Relaxed structures from a DFT study of these cases:
- an O vacancy with 2 N in place of 2 O beside it near the interface of amorphous SiO2 on amorphous InGaZnO4 (model 2)
- an O vacancy near the interface of amorphous SiO2 on amorphous InGaZnO4 (model 2)

They can include metastable forms and reference structures, such as a clean host or a free molecule. Learned potentials proposed many of the starting structures, and made any amorphous part.

A periodic cell (Ga20In20N2O147Si35Zn20, charge +1, net moment 1 μB), relaxed in HSE06:
244
Lattice="11 0 0 0 11 0 0 0 26.7144" pbc="T T T"
In 8.347 5.702 0.026
O 6.972 1.413 0.149
In 0.023 9.042 0.074
Zn 9.024 1.151 0.2
O 3.569 9.048 0.163
O 7.23 3.91 0.535
Zn 10.721 3.519 0.605
O 6.699 6.855 0.727
Zn 5.894 0.089 0.915
O 6.846 9.435 0.898
O 9.765 10.558 0.969
Ga 2.568 10.533 1.102
Zn 2.699 7.577 1.245
O 9.807 7.868 1.345
O 9.52 2.408 1.746
Zn 2.349 2.581 1.72
O 3.985 6.248 1.722
O 4.254 0.036 1.788
O 1.484 9.19 1.813
O 0.997 4.092 2.019
O 9.06 5.343 2.035
O 1.654 0.864 2.147
Zn 10.746 6.534 2.304
In 8.535 9.233 2.25
Zn 10.58 0.75 2.399
In 7.91 3.44 2.566
In 5.744 6.662 2.591
O 1.512 6.846 2.949
O 3.475 3.328 3.035
In 2.851 5.267 3.188
O 6.622 2.029 3.366
O 7.474 7.648 3.432
Ga 4.574 10.261 3.455
O 8.938 10.818 3.512
O 6.766 5.084 3.634
Ga 1.662 8.604 3.626
O 3.561 8.752 3.721
In 0.079 3.611 3.803
Ga 8.51 6.003 3.768
O 6.366 10.193 3.773
Zn 4.827 2.386 4.003
Zn 1.927 0.839 4.234
O 0.146 1.639 4.198
O 9.154 4.078 4.347
Ga 7.383 0.666 4.372
O 10.081 6.733 4.377
O 3.883 0.615 4.49
O 4.433 6.254 4.45
O 0.944 10.015 4.611
Zn 10.091 0.109 5.111
O 1.541 4.671 5.054
Zn 6.896 8.685 5.099
Ga 5.754 5.153 5.305
Ga 3.729 7.709 5.477
O 8.614 1.351 5.613
O 4.606 3.647 5.588
O 1.814 7.796 5.55
Ga 2.786 3.611 6.037
In 0.276 6.369 6.038
O 5.031 9.008 5.977
O 6.636 6.767 6.119
O 8.314 9.594 6.079
O 2.317 1.824 6.155
O 6.158 0.993 6.252
In 8.969 3.262 6.332
O 7.048 4.27 6.411
Ga 1.118 9.514 6.449
In 4.337 0.042 6.487
O 10.987 10.989 6.896
O 9.54 5.369 7.024
O 3.956 6.722 7.121
Zn 7.841 0.433 7.246
Zn 6.111 2.732 7.248
Ga 0.861 1.546 7.293
O 10.836 3.061 7.267
Ga 7.736 5.851 7.29
O 2.707 9.91 7.273
O 10.904 8.355 7.441
Zn 5.57 7.767 7.506
Ga 9.104 8.899 7.529
O 2.814 4.069 7.801
O 8.008 2.324 8.105
O 1.075 6.123 8.149
Ga 2.937 5.845 8.331
O 8.284 7.457 8.322
Zn 10.832 4.593 8.447
O 4.425 0.628 8.57
O 8.424 10.188 8.746
Zn 3.35 2.5 8.828
O 1.637 1.532 8.953
O 5.409 3.105 9.018
O 7.043 5.448 9.035
O 5.461 8.824 9.037
Ga 0.649 7.821 9.205
In 3.558 9.732 9.164
O 2.547 7.838 9.662
Ga 8.563 2.751 9.782
Ga 8.635 6.256 9.79
Ga 5.607 4.698 9.941
O 3.873 5.563 9.949
O 9.429 4.463 10
Zn 9.904 10.701 9.957
O 9.974 1.631 10.07
O 0.435 9.526 10.06
O 10.391 6.921 10.243
In 7.128 9.111 10.175
In 5.278 1.328 10.366
Ga 0.71 2.158 10.373
O 3.657 2.575 10.84
O 1.173 3.917 10.834
O 7.363 2.113 11.107
O 7.869 7.306 11.126
O 3.474 10.621 11.051
Ga 3.5 7.178 11.194
Zn 10.906 5.245 11.425
O 6.132 10.647 11.357
Ga 2.983 4.134 11.495
O 8.794 9.859 11.483
In 1.53 10.125 11.731
O 0.889 1.094 11.82
N 5.745 4.806 11.819
O 5.148 7.904 11.789
O 2.792 5.847 12.312
In 9.589 8.066 12.303
In 7.735 0.452 12.458
Zn 6.342 3.259 12.535
O 2.684 8.466 12.478
In 6.497 6.533 12.61
In 4.502 9.721 12.65
O 10.753 6.457 12.863
O 2.964 3.475 13.325
O 0.24 9.206 13.338
Zn 1.403 7.228 13.38
O 6.201 1.732 13.517
In 1.518 2.019 13.507
O 8.063 7.35 13.766
O 2.027 0.012 13.916
O 10.803 3.124 13.957
In 3.533 5.191 14.238
O 8.485 10.945 14.227
O 5.285 10.502 14.343
O 5.333 6.222 14.499
Si 0.942 10.028 14.589
Si 5.514 1.016 14.824
O 2.268 6.593 15.114
O 4.055 1.678 15.249
Si 8.29 7.513 15.367
O 10.822 10.845 15.403
Si 9.268 10.364 15.478
Si 10.759 3.131 15.55
O 9.29 8.748 15.573
O 1.672 9.041 15.621
O 1.47 2.578 15.716
O 4.207 8.24 15.792
Si 5.393 7.148 15.857
O 6.556 1.327 16.03
N 9.279 2.381 15.991
O 6.834 7.81 16.025
O 8.937 6.217 16.052
Si 2.646 7.864 16.073
Si 3.046 2.501 16.195
O 3.745 4.027 16.265
O 10.777 4.441 16.501
Si 8.027 1.417 16.727
O 8.6 10.914 16.843
O 5.037 6.158 17.078
Si 9.675 5.399 17.23
Si 4.712 4.647 17.489
O 6.076 3.837 17.631
O 2.455 7.604 17.636
O 2.997 1.888 17.651
O 8.567 4.574 18.045
O 7.846 2.064 18.194
O 10.414 6.369 18.278
O 0.657 0.809 18.499
Si 7.409 3.578 18.535
O 3.873 4.59 18.836
Si 1.95 1.759 18.868
Si 2.566 7.915 19.214
O 1.394 3.206 19.307
O 9.85 9.767 19.374
O 2.996 9.437 19.523
Si 10.814 0.049 19.674
Si 10.836 6.602 19.828
O 3.675 6.981 19.887
O 1.155 7.519 19.864
O 2.876 1.065 19.989
O 7.137 3.777 20.093
Si 3.833 5.428 20.232
O 9.895 1.14 20.456
O 0.089 5.15 20.519
O 9.725 7.463 20.628
Si 2.554 10.591 20.573
Si 1.236 4.02 20.704
Si 9.289 9.011 20.736
O 0.959 10.511 20.691
O 5.219 5.34 20.991
O 2.613 4.793 21.064
O 7.699 9.072 21.063
Si 6.457 4.418 21.413
O 0.968 2.887 21.82
Si 9.376 0.616 21.908
O 9.822 10.015 21.948
O 7.76 0.551 22.026
O 3.199 10.486 22.013
O 7.474 5.366 22.186
O 5.855 3.209 22.284
Si 7.237 10.018 22.323
O 5.65 9.879 22.386
O 10.031 1.567 23.026
Si 4.391 10.607 23.066
Si 0.47 2.293 23.229
O 4.843 1.099 23.445
O 9.695 5.001 23.402
O 8.796 7.382 23.366
Si 8.303 5.835 23.485
Si 5.292 2.62 23.65
O 7.84 9.702 23.801
O 1.397 1.228 24.04
O 3.952 3.379 24.206
O 0.529 3.504 24.276
O 0.984 6.024 24.303
Si 8.881 8.612 24.413
O 3.877 9.902 24.407
Si 10.823 4.918 24.522
O 6.451 2.799 24.772
O 3.266 7.332 24.831
O 7.554 5.555 24.856
O 10.317 9.111 24.864
Si 2.093 6.381 25.42
Si 4.033 8.648 25.393
O 5.619 8.331 25.454
Si 1.224 1.274 25.666
Si 3.469 3.529 25.735
O 8.191 8.071 25.812
O 2.776 4.966 25.953
O 10.239 4.935 26.052
O 10.805 1.834 26.195
O 2.387 2.373 26.269
O 1.56 10.816 26.266
Si 6.354 2.868 26.386
O 1.34 7.16 26.613
Si 6.765 8.204 26.55
O 4.757 3.16 26.689

A periodic cell (Ga20In20N2O147Si35Zn20, charge +1, net moment 1 μB), relaxed in HSE06:
244
Lattice="11 0 0 0 11 0 0 0 26.7144" pbc="T T T"
In 8.349 5.686 0.009
In 0.018 9.044 0.067
Zn 9.029 1.161 0.205
O 6.977 1.407 0.158
O 3.58 9.032 0.159
O 7.241 3.902 0.535
Zn 10.735 3.52 0.607
O 6.7 6.839 0.704
Zn 5.894 0.073 0.903
O 6.853 9.425 0.876
O 9.765 10.565 0.969
Ga 2.573 10.52 1.086
Zn 2.691 7.563 1.23
O 9.806 7.885 1.347
Zn 2.365 2.573 1.716
O 3.975 6.234 1.702
O 4.252 0.032 1.772
O 9.533 2.414 1.756
O 1.482 9.182 1.794
O 1.011 4.077 2.022
O 9.066 5.348 2.024
O 1.653 0.857 2.127
In 8.532 9.253 2.249
Zn 10.732 6.542 2.302
Zn 10.582 0.752 2.402
In 7.92 3.444 2.579
In 5.737 6.658 2.561
O 1.504 6.838 2.932
O 3.487 3.328 3.03
In 2.843 5.26 3.179
O 6.621 2.053 3.39
O 7.464 7.662 3.396
Ga 4.575 10.262 3.444
O 8.932 10.849 3.513
O 6.765 5.094 3.611
Ga 1.648 8.592 3.607
O 3.55 8.756 3.698
O 6.369 10.218 3.746
In 0.08 3.603 3.805
Ga 8.501 6.018 3.753
Zn 4.824 2.399 4.016
Zn 1.934 0.809 4.19
O 0.178 1.633 4.216
Ga 7.376 0.691 4.401
O 9.165 4.088 4.352
O 4.431 6.263 4.418
O 10.063 6.759 4.37
O 3.874 0.619 4.466
O 0.936 10.006 4.586
Zn 10.072 0.127 5.113
O 1.541 4.66 5.057
Zn 6.888 8.71 5.057
Ga 5.748 5.175 5.282
Ga 3.722 7.726 5.439
O 1.798 7.783 5.536
O 8.618 1.393 5.641
O 4.588 3.674 5.617
O 5.012 9.04 5.948
Ga 2.778 3.627 6.062
In 0.216 6.362 6.058
O 6.657 6.804 6.052
O 8.292 9.622 6.051
O 6.143 1.004 6.237
O 2.406 1.815 6.211
In 9.009 3.313 6.385
O 7.042 4.291 6.366
Ga 1.097 9.473 6.419
In 4.294 0.079 6.48
O 10.981 10.958 6.876
O 9.536 5.366 7.031
O 4.003 6.713 7.056
Zn 6.101 2.762 7.197
O 10.914 3.026 7.218
Ga 7.765 5.889 7.212
Zn 7.829 0.483 7.263
Ga 0.899 1.478 7.258
O 2.675 9.899 7.256
Zn 5.6 7.795 7.446
O 10.847 8.351 7.42
Ga 9.053 8.906 7.505
O 2.684 4.144 7.846
O 7.987 2.384 8.122
O 1.109 6.203 8.091
Ga 2.972 5.999 8.342
O 8.223 7.484 8.326
Zn 0.609 4.322 8.45
O 4.408 0.579 8.572
O 8.361 10.19 8.729
O 1.632 1.495 8.945
Zn 3.291 2.551 8.89
O 7.014 5.45 8.913
O 5.304 3.091 8.95
O 5.404 8.756 9.032
In 3.526 9.695 9.14
Ga 0.573 7.781 9.184
O 2.514 7.786 9.636
Ga 8.521 2.754 9.826
Ga 5.623 4.704 9.786
Ga 8.577 6.164 9.775
O 3.977 5.647 9.89
Zn 9.841 10.636 9.949
O 9.882 1.553 10.067
In 7.093 9.024 10.129
O 0.392 9.482 10.062
O 10.299 6.889 10.207
In 5.232 1.256 10.349
Ga 0.608 2.119 10.318
O 0.854 3.934 10.373
O 9.014 4.44 10.457
O 3.637 2.548 10.904
O 3.439 10.585 11.037
O 7.279 1.984 11.064
O 7.767 7.214 11.105
Ga 3.467 7.146 11.19
O 6.082 10.551 11.337
Zn 10.742 5.109 11.394
O 8.75 9.752 11.466
Ga 3.719 4.157 11.744
N 5.654 4.678 11.732
In 1.491 10.125 11.71
O 0.888 1.123 11.793
O 5.109 7.858 11.814
In 9.551 7.948 12.217
O 2.9 5.759 12.336
In 7.666 0.332 12.442
Zn 6.485 3.188 12.439
O 2.644 8.425 12.439
In 6.414 6.458 12.587
In 4.468 9.685 12.644
O 10.762 6.391 12.804
O 0.259 9.166 13.346
In 1.629 2.057 13.423
O 3.171 3.436 13.447
Zn 1.342 7.252 13.358
O 6.205 1.719 13.506
O 8.039 7.222 13.729
O 2.038 0.017 13.847
O 10.923 3.177 13.904
O 8.508 10.972 14.195
O 5.332 10.474 14.305
In 3.394 5.214 14.395
O 5.291 6.146 14.489
Si 0.964 10.041 14.56
Si 5.548 0.986 14.814
O 2.162 6.655 15.148
O 4.087 1.597 15.289
Si 8.296 7.451 15.318
Si 9.277 10.34 15.43
O 10.828 10.83 15.37
Si 10.816 3.109 15.497
O 9.258 8.723 15.483
O 1.74 9.135 15.634
O 1.506 2.529 15.682
Si 5.392 7.088 15.834
O 4.218 8.195 15.754
N 9.325 2.359 15.915
O 6.598 1.306 16.009
O 8.996 6.198 16.027
O 6.843 7.727 15.996
Si 2.648 7.912 16.086
Si 3.067 2.438 16.198
O 3.74 3.979 16.297
O 10.813 4.399 16.481
Si 8.078 1.405 16.685
O 8.633 10.895 16.806
O 5.006 6.121 17.065
Si 9.722 5.374 17.209
Si 4.73 4.604 17.5
O 6.112 3.821 17.605
O 2.476 7.65 17.645
O 2.994 1.841 17.658
O 8.598 4.573 18.027
O 7.906 2.063 18.15
O 10.467 6.341 18.256
O 0.655 0.791 18.5
Si 7.447 3.565 18.511
Si 1.946 1.738 18.875
O 3.915 4.538 18.858
Si 2.587 7.908 19.234
O 1.401 3.192 19.299
O 9.846 9.749 19.364
O 3.029 9.418 19.569
Si 10.813 0.026 19.671
Si 10.855 6.584 19.816
O 3.692 6.944 19.87
O 1.173 7.503 19.871
O 2.867 1.053 20.005
O 7.148 3.762 20.067
Si 3.85 5.396 20.241
O 9.897 1.119 20.454
O 0.099 5.135 20.514
O 9.728 7.441 20.597
Si 2.554 10.581 20.596
Si 1.242 4.001 20.701
Si 9.286 8.988 20.723
O 0.958 10.48 20.684
O 5.232 5.317 21.008
O 2.621 4.77 21.064
O 7.696 9.047 21.05
Si 6.484 4.398 21.401
O 0.965 2.866 21.81
Si 9.376 0.592 21.904
O 9.82 9.989 21.938
O 7.76 0.527 22.014
O 3.184 10.496 22.042
O 7.506 5.353 22.157
O 5.898 3.188 22.28
Si 7.231 9.996 22.309
O 5.641 9.867 22.367
O 10.031 1.545 23.022
Si 4.399 10.603 23.072
Si 0.469 2.275 23.223
O 4.87 1.09 23.444
O 9.71 4.983 23.388
O 8.818 7.368 23.351
Si 8.32 5.821 23.467
Si 5.319 2.611 23.647
O 7.832 9.676 23.786
O 1.397 1.213 24.035
O 3.976 3.372 24.194
O 0.536 3.489 24.267
O 0.992 6.011 24.286
Si 8.887 8.599 24.399
O 3.896 9.903 24.417
Si 10.833 4.904 24.512
O 6.471 2.789 24.775
O 7.565 5.54 24.833
O 3.268 7.329 24.815
O 10.315 9.116 24.854
Si 2.098 6.375 25.404
O 5.627 8.313 25.439
Si 4.042 8.636 25.388
Si 1.23 1.269 25.661
Si 3.481 3.523 25.721
O 8.201 8.05 25.796
O 2.784 4.958 25.933
O 10.247 4.925 26.041
O 10.815 1.834 26.196
O 2.4 2.365 26.255
O 1.564 10.808 26.254
Si 6.363 2.86 26.389
Si 6.774 8.191 26.534
O 1.338 7.153 26.592
O 4.766 3.157 26.682

A periodic cell (Ga20In20N2O147Si35Zn20), relaxed in HSE06:
244
Lattice="11 0 0 0 11 0 0 0 26.7144" pbc="T T T"
In 8.355 5.674 0.04
In 0.024 9.028 0.084
O 3.564 9.05 0.141
Zn 9.029 1.137 0.212
O 6.973 1.393 0.159
Zn 10.729 3.5 0.624
O 7.232 3.891 0.552
O 6.718 6.843 0.733
Zn 5.904 0.073 0.945
O 6.859 9.421 0.907
O 9.774 10.546 0.983
Ga 2.57 10.525 1.11
Zn 2.71 7.574 1.248
O 9.811 7.861 1.366
O 9.517 2.392 1.748
Zn 2.351 2.57 1.747
O 4.001 6.253 1.732
O 4.257 0.013 1.802
O 1.494 9.175 1.819
O 0.999 4.072 2.037
O 9.069 5.328 2.054
O 1.664 0.851 2.162
Zn 10.748 6.526 2.332
In 8.541 9.233 2.275
Zn 10.583 0.747 2.421
In 7.923 3.424 2.597
In 5.764 6.648 2.605
O 1.524 6.834 2.946
O 3.507 3.336 3.018
In 2.873 5.267 3.21
O 6.63 2.022 3.394
O 7.492 7.634 3.445
Ga 4.582 10.252 3.477
O 8.942 10.827 3.527
Ga 1.668 8.587 3.642
O 6.782 5.072 3.654
O 3.563 8.745 3.733
In 0.103 3.617 3.841
Ga 8.524 5.984 3.801
O 6.379 10.191 3.774
Zn 4.831 2.389 4.024
O 0.158 1.637 4.204
Zn 1.935 0.832 4.272
Ga 7.383 0.667 4.425
O 9.172 4.067 4.379
O 10.1 6.701 4.412
O 3.897 0.61 4.514
O 4.456 6.251 4.457
O 0.947 10.005 4.617
Zn 10.1 0.097 5.13
O 1.561 4.673 5.071
Zn 6.913 8.673 5.108
Ga 5.77 5.143 5.335
Ga 3.734 7.699 5.49
O 8.65 1.363 5.641
O 4.609 3.649 5.596
O 1.818 7.777 5.552
O 5.057 8.991 5.966
Ga 2.796 3.624 6.077
In 0.27 6.361 6.111
O 6.656 6.739 6.145
O 8.358 9.563 6.052
O 2.314 1.84 6.168
O 6.207 0.971 6.252
In 9.016 3.274 6.389
O 7.065 4.249 6.434
In 4.381 0.017 6.504
Ga 1.123 9.505 6.46
O 0.014 10.995 6.905
O 9.551 5.358 7.113
O 3.969 6.704 7.118
Zn 7.903 0.442 7.276
Ga 0.881 1.548 7.334
Zn 6.165 2.708 7.287
O 10.876 3.08 7.341
O 2.732 9.879 7.251
Ga 7.739 5.828 7.35
O 10.905 8.336 7.43
Zn 5.58 7.754 7.512
Ga 9.095 8.856 7.53
O 2.833 4.089 7.835
O 8.056 2.326 8.139
O 1.072 6.113 8.194
Ga 2.954 5.878 8.379
O 8.233 7.459 8.36
O 4.436 0.62 8.555
Zn 10.887 4.57 8.611
O 8.453 10.179 8.718
Zn 3.382 2.502 8.828
O 1.677 1.502 8.982
O 5.45 3.077 9.041
O 5.461 8.836 9.018
O 7.117 5.375 9.091
Ga 0.658 7.83 9.235
In 3.538 9.72 9.165
O 2.583 7.769 9.614
Ga 8.604 2.734 9.831
Ga 8.689 6.233 9.858
Zn 9.948 10.656 9.932
Ga 5.659 4.652 10.005
O 3.935 5.537 9.965
O 0.583 9.604 9.978
O 10.017 1.595 10.077
O 9.474 4.437 10.146
In 7.153 9.06 10.151
O 10.319 7.114 10.259
In 5.284 1.294 10.381
Ga 0.755 2.099 10.418
O 3.671 2.561 10.816
O 1.149 3.874 10.854
O 3.489 10.625 11.036
O 7.395 2.081 11.121
Ga 3.521 7.131 11.182
O 7.841 7.265 11.162
O 6.153 10.602 11.313
O 8.836 9.818 11.413
Ga 2.963 4.094 11.499
O 5.164 7.858 11.758
In 1.55 10.14 11.752
O 0.885 1.116 11.929
N 5.823 4.754 11.878
Zn 10.802 4.733 11.986
O 2.795 5.817 12.305
In 9.595 8 12.277
In 7.764 0.398 12.423
O 2.681 8.425 12.41
Zn 6.377 3.2 12.619
In 4.509 9.666 12.606
In 6.504 6.519 12.663
O 10.718 6.364 12.895
O 2.97 3.451 13.279
Zn 1.397 7.158 13.305
O 0.242 9.101 13.289
O 6.221 1.61 13.492
In 1.52 1.986 13.653
O 10.732 3.401 13.706
O 8.091 7.348 13.822
O 2.054 10.881 13.877
O 8.366 10.618 14.136
In 3.514 5.147 14.249
O 5.266 10.386 14.308
O 5.269 6.294 14.477
Si 0.912 9.956 14.54
Si 5.511 0.893 14.79
Si 10.027 3.412 15.148
O 2.225 6.561 15.092
O 4.088 1.61 15.151
O 10.785 10.887 15.201
Si 8.211 7.623 15.423
Si 9.247 10.388 15.43
N 8.73 2.546 15.477
O 1.661 2.607 15.583
O 9.278 8.783 15.719
O 1.516 8.982 15.664
Si 5.317 7.243 15.818
O 4.087 8.282 15.775
O 6.716 7.999 15.943
O 6.43 1.155 16.08
Si 3.152 2.483 16.118
Si 2.551 7.832 16.064
O 3.916 4.004 16.194
O 10.502 4.556 16.186
O 8.668 6.329 16.257
Si 7.942 1.545 16.56
O 8.717 0.128 16.746
O 5.035 6.232 17.045
Si 9.605 5.45 17.224
Si 4.784 4.698 17.438
O 3.087 1.921 17.608
O 6.182 3.976 17.638
O 2.418 7.554 17.633
O 7.835 2.089 18.097
O 8.681 4.577 18.196
O 10.532 6.333 18.206
O 0.716 0.791 18.43
Si 7.473 3.577 18.544
Si 2.006 1.756 18.783
O 3.9 4.605 18.761
Si 2.582 7.893 19.198
O 1.42 3.18 19.269
O 9.893 9.758 19.317
O 3.023 9.415 19.489
Si 10.859 0.047 19.601
Si 10.876 6.574 19.778
O 2.919 1.054 19.921
O 3.706 6.969 19.867
O 1.184 7.505 19.886
O 7.169 3.692 20.116
Si 3.869 5.407 20.173
O 9.935 1.127 20.398
O 0.125 5.13 20.49
O 9.734 7.438 20.542
Si 2.59 10.592 20.518
O 0.994 10.517 20.64
Si 1.273 3.995 20.66
Si 9.324 8.996 20.669
O 5.257 5.303 20.931
O 2.655 4.763 21.011
O 7.735 9.058 21.017
Si 6.474 4.375 21.4
Si 9.423 0.594 21.848
O 1.017 2.879 21.803
O 9.86 9.989 21.891
O 7.807 0.534 21.983
O 3.239 10.501 21.962
O 7.471 5.331 22.197
O 5.843 3.196 22.295
Si 7.279 10.005 22.28
O 5.689 9.877 22.353
O 10.076 1.539 22.975
Si 4.419 10.587 23.032
Si 0.504 2.275 23.202
O 9.698 4.973 23.407
O 8.807 7.352 23.362
O 4.865 1.07 23.462
Si 8.306 5.808 23.488
Si 5.296 2.598 23.66
O 7.876 9.684 23.762
O 1.415 1.214 24.04
O 3.952 3.349 24.219
O 0.538 3.48 24.261
O 0.989 5.999 24.314
Si 8.896 8.591 24.4
O 3.888 9.849 24.351
Si 10.829 4.889 24.523
O 6.454 2.786 24.785
O 3.278 7.302 24.838
O 7.566 5.54 24.867
O 10.332 9.082 24.864
Si 2.099 6.36 25.429
Si 4.04 8.63 25.38
O 5.626 8.32 25.464
Si 1.225 1.263 25.665
Si 3.471 3.506 25.747
O 8.197 8.071 25.802
O 2.781 4.945 25.964
O 10.246 4.904 26.055
O 10.804 1.823 26.19
O 2.385 2.357 26.278
O 1.558 10.807 26.272
Si 6.358 2.849 26.4
O 1.348 7.145 26.618
Si 6.779 8.193 26.555
O 4.76 3.139 26.7

A periodic cell (Ga20In20N2O147Si35Zn20), relaxed in HSE06:
244
Lattice="11 0 0 0 11 0 0 0 26.7144" pbc="T T T"
In 8.365 5.677 0.024
In 0.023 9.044 0.068
O 3.578 9.042 0.141
Zn 9.033 1.157 0.209
O 6.979 1.405 0.169
Zn 10.743 3.511 0.621
O 7.237 3.903 0.552
O 6.723 6.844 0.709
Zn 5.906 0.071 0.925
O 6.867 9.426 0.884
O 9.775 10.564 0.976
Ga 2.577 10.524 1.092
Zn 2.706 7.571 1.233
O 9.813 7.884 1.351
O 9.53 2.407 1.749
Zn 2.365 2.572 1.739
O 3.998 6.248 1.705
O 4.259 0.025 1.78
O 1.491 9.182 1.798
O 1.013 4.072 2.036
O 9.081 5.345 2.031
O 1.664 0.854 2.139
Zn 10.749 6.545 2.308
In 8.545 9.258 2.264
Zn 10.586 0.759 2.416
In 7.935 3.442 2.596
In 5.761 6.661 2.571
O 1.527 6.841 2.926
O 3.519 3.342 3.011
In 2.869 5.269 3.189
O 6.635 2.054 3.403
O 7.489 7.661 3.406
Ga 4.59 10.266 3.458
O 8.943 10.861 3.52
O 6.786 5.097 3.627
Ga 1.661 8.594 3.616
O 3.562 8.761 3.698
O 6.388 10.223 3.745
In 0.107 3.618 3.842
Ga 8.524 6.013 3.77
Zn 4.838 2.41 4.022
Zn 1.945 0.814 4.218
O 0.189 1.64 4.212
Ga 7.384 0.698 4.431
O 9.181 4.092 4.36
O 4.46 6.275 4.419
O 10.096 6.751 4.367
O 3.893 0.627 4.477
O 0.946 10.012 4.591
Zn 10.083 0.129 5.127
O 1.579 4.672 5.052
Zn 6.912 8.712 5.069
Ga 5.767 5.187 5.304
Ga 3.739 7.734 5.444
O 1.816 7.792 5.529
O 4.605 3.684 5.611
O 8.645 1.411 5.653
O 5.035 9.047 5.938
O 8.341 9.614 6.031
Ga 2.798 3.636 6.077
In 0.228 6.385 6.082
O 6.678 6.812 6.072
O 6.183 1.002 6.235
O 2.412 1.824 6.208
In 9.03 3.336 6.409
O 7.057 4.303 6.39
Ga 1.112 9.487 6.428
In 4.327 0.081 6.491
O 0.007 10.978 6.883
O 9.538 5.392 7.028
O 4.025 6.713 7.047
Zn 6.141 2.762 7.213
O 10.953 3.063 7.195
O 2.702 9.896 7.247
Zn 7.878 0.513 7.289
Ga 0.915 1.5 7.285
Ga 7.772 5.905 7.257
O 10.866 8.359 7.416
Zn 5.608 7.805 7.456
Ga 9.07 8.916 7.512
O 2.717 4.153 7.853
O 8.036 2.398 8.146
O 1.128 6.206 8.077
Ga 2.998 6.017 8.354
O 8.23 7.513 8.363
Zn 0.64 4.329 8.472
O 4.418 0.599 8.56
O 8.397 10.215 8.713
Zn 3.327 2.558 8.893
O 1.645 1.527 8.967
O 5.363 3.096 8.95
O 7.042 5.47 8.957
O 5.429 8.799 9.014
In 3.528 9.706 9.145
Ga 0.597 7.794 9.201
O 2.546 7.76 9.598
Ga 5.662 4.688 9.835
Ga 8.609 6.181 9.829
Ga 8.555 2.751 9.869
O 4.021 5.644 9.886
Zn 9.884 10.642 9.947
O 0.474 9.528 10.028
O 9.934 1.563 10.088
In 7.124 9.016 10.132
O 10.33 6.901 10.209
In 5.274 1.259 10.346
Ga 0.658 2.145 10.381
O 0.883 3.963 10.38
O 9.046 4.444 10.47
O 3.695 2.558 10.865
O 3.442 10.597 11.019
O 7.305 1.991 11.095
Ga 3.48 7.123 11.178
O 7.79 7.214 11.169
O 6.104 10.547 11.307
Zn 10.753 5.103 11.427
O 8.781 9.756 11.422
In 1.498 10.173 11.744
Ga 3.717 4.142 11.758
N 5.677 4.652 11.781
O 5.126 7.835 11.774
O 0.942 1.191 11.874
O 2.887 5.761 12.322
In 9.52 7.978 12.34
O 2.63 8.416 12.39
In 7.687 0.313 12.457
Zn 6.465 3.146 12.533
In 6.411 6.456 12.641
In 4.465 9.652 12.592
O 10.731 6.375 12.826
Zn 1.36 7.197 13.3
O 0.207 9.115 13.309
O 3.142 3.429 13.392
O 6.271 1.625 13.547
In 1.524 2.062 13.629
O 10.747 3.221 13.828
O 8.041 7.221 13.83
O 1.985 10.927 13.852
O 8.336 10.527 14.149
O 5.292 10.372 14.261
In 3.347 5.149 14.427
O 5.208 6.222 14.475
Si 0.872 9.994 14.546
Si 5.531 0.862 14.808
O 2.109 6.614 15.132
O 4.104 1.542 15.183
Si 10.039 3.289 15.24
O 10.723 10.858 15.249
Si 8.188 7.522 15.431
Si 9.201 10.311 15.46
N 8.714 2.481 15.606
O 1.714 2.607 15.596
O 4.074 8.246 15.743
O 9.255 8.691 15.7
O 1.541 9.063 15.673
Si 5.29 7.187 15.806
O 6.696 7.924 15.939
O 6.413 1.072 16.128
Si 3.184 2.428 16.145
Si 2.527 7.883 16.081
O 3.931 3.958 16.249
O 10.514 4.484 16.233
O 8.645 6.24 16.282
Si 7.915 1.458 16.639
O 8.657 0.014 16.792
O 4.986 6.202 17.05
Si 9.608 5.379 17.25
Si 4.812 4.663 17.471
O 3.104 1.86 17.633
O 6.23 3.975 17.624
O 2.41 7.604 17.645
O 7.779 2.006 18.176
O 8.722 4.489 18.243
O 10.516 6.31 18.212
O 0.717 0.776 18.446
Si 7.479 3.526 18.569
Si 2.01 1.738 18.799
O 3.961 4.555 18.813
Si 2.575 7.892 19.22
O 1.433 3.174 19.261
O 9.892 9.743 19.324
O 3.026 9.405 19.537
Si 10.855 0.032 19.613
Si 10.865 6.558 19.782
O 3.698 6.945 19.852
O 1.174 7.489 19.891
O 2.905 1.049 19.959
O 7.132 3.693 20.125
Si 3.873 5.394 20.2
O 9.93 1.115 20.403
O 0.119 5.114 20.491
O 9.724 7.424 20.544
Si 2.579 10.587 20.553
Si 1.27 3.982 20.656
Si 9.315 8.982 20.673
O 0.983 10.5 20.659
O 2.646 4.755 21.02
O 5.244 5.325 20.994
O 7.724 9.051 21.014
Si 6.469 4.384 21.417
O 1.008 2.86 21.79
Si 9.415 0.584 21.852
O 9.846 9.978 21.897
O 7.799 0.529 21.981
O 3.218 10.504 22
O 7.488 5.337 22.186
O 5.853 3.198 22.309
O 5.676 9.88 22.345
Si 7.267 10.001 22.274
O 10.07 1.53 22.978
Si 4.418 10.592 23.046
Si 0.501 2.266 23.196
O 9.711 4.974 23.394
O 8.826 7.357 23.351
O 4.874 1.072 23.473
Si 8.323 5.813 23.477
Si 5.302 2.601 23.671
O 7.86 9.677 23.755
O 1.415 1.21 24.034
O 3.957 3.353 24.221
O 0.545 3.477 24.247
O 1 5.998 24.297
Si 8.901 8.598 24.386
O 3.897 9.859 24.369
Si 10.841 4.888 24.511
O 6.459 2.791 24.794
O 3.285 7.302 24.83
O 10.331 9.108 24.849
O 7.579 5.544 24.853
Si 2.102 6.363 25.418
O 5.636 8.316 25.448
Si 4.05 8.626 25.379
Si 1.228 1.266 25.658
Si 3.474 3.512 25.747
O 8.21 8.069 25.788
O 2.779 4.948 25.96
O 10.258 4.905 26.042
O 10.811 1.83 26.186
O 2.391 2.357 26.273
O 1.562 10.807 26.259
Si 6.36 2.858 26.408
Si 6.79 8.195 26.537
O 1.345 7.152 26.6
O 4.761 3.148 26.704
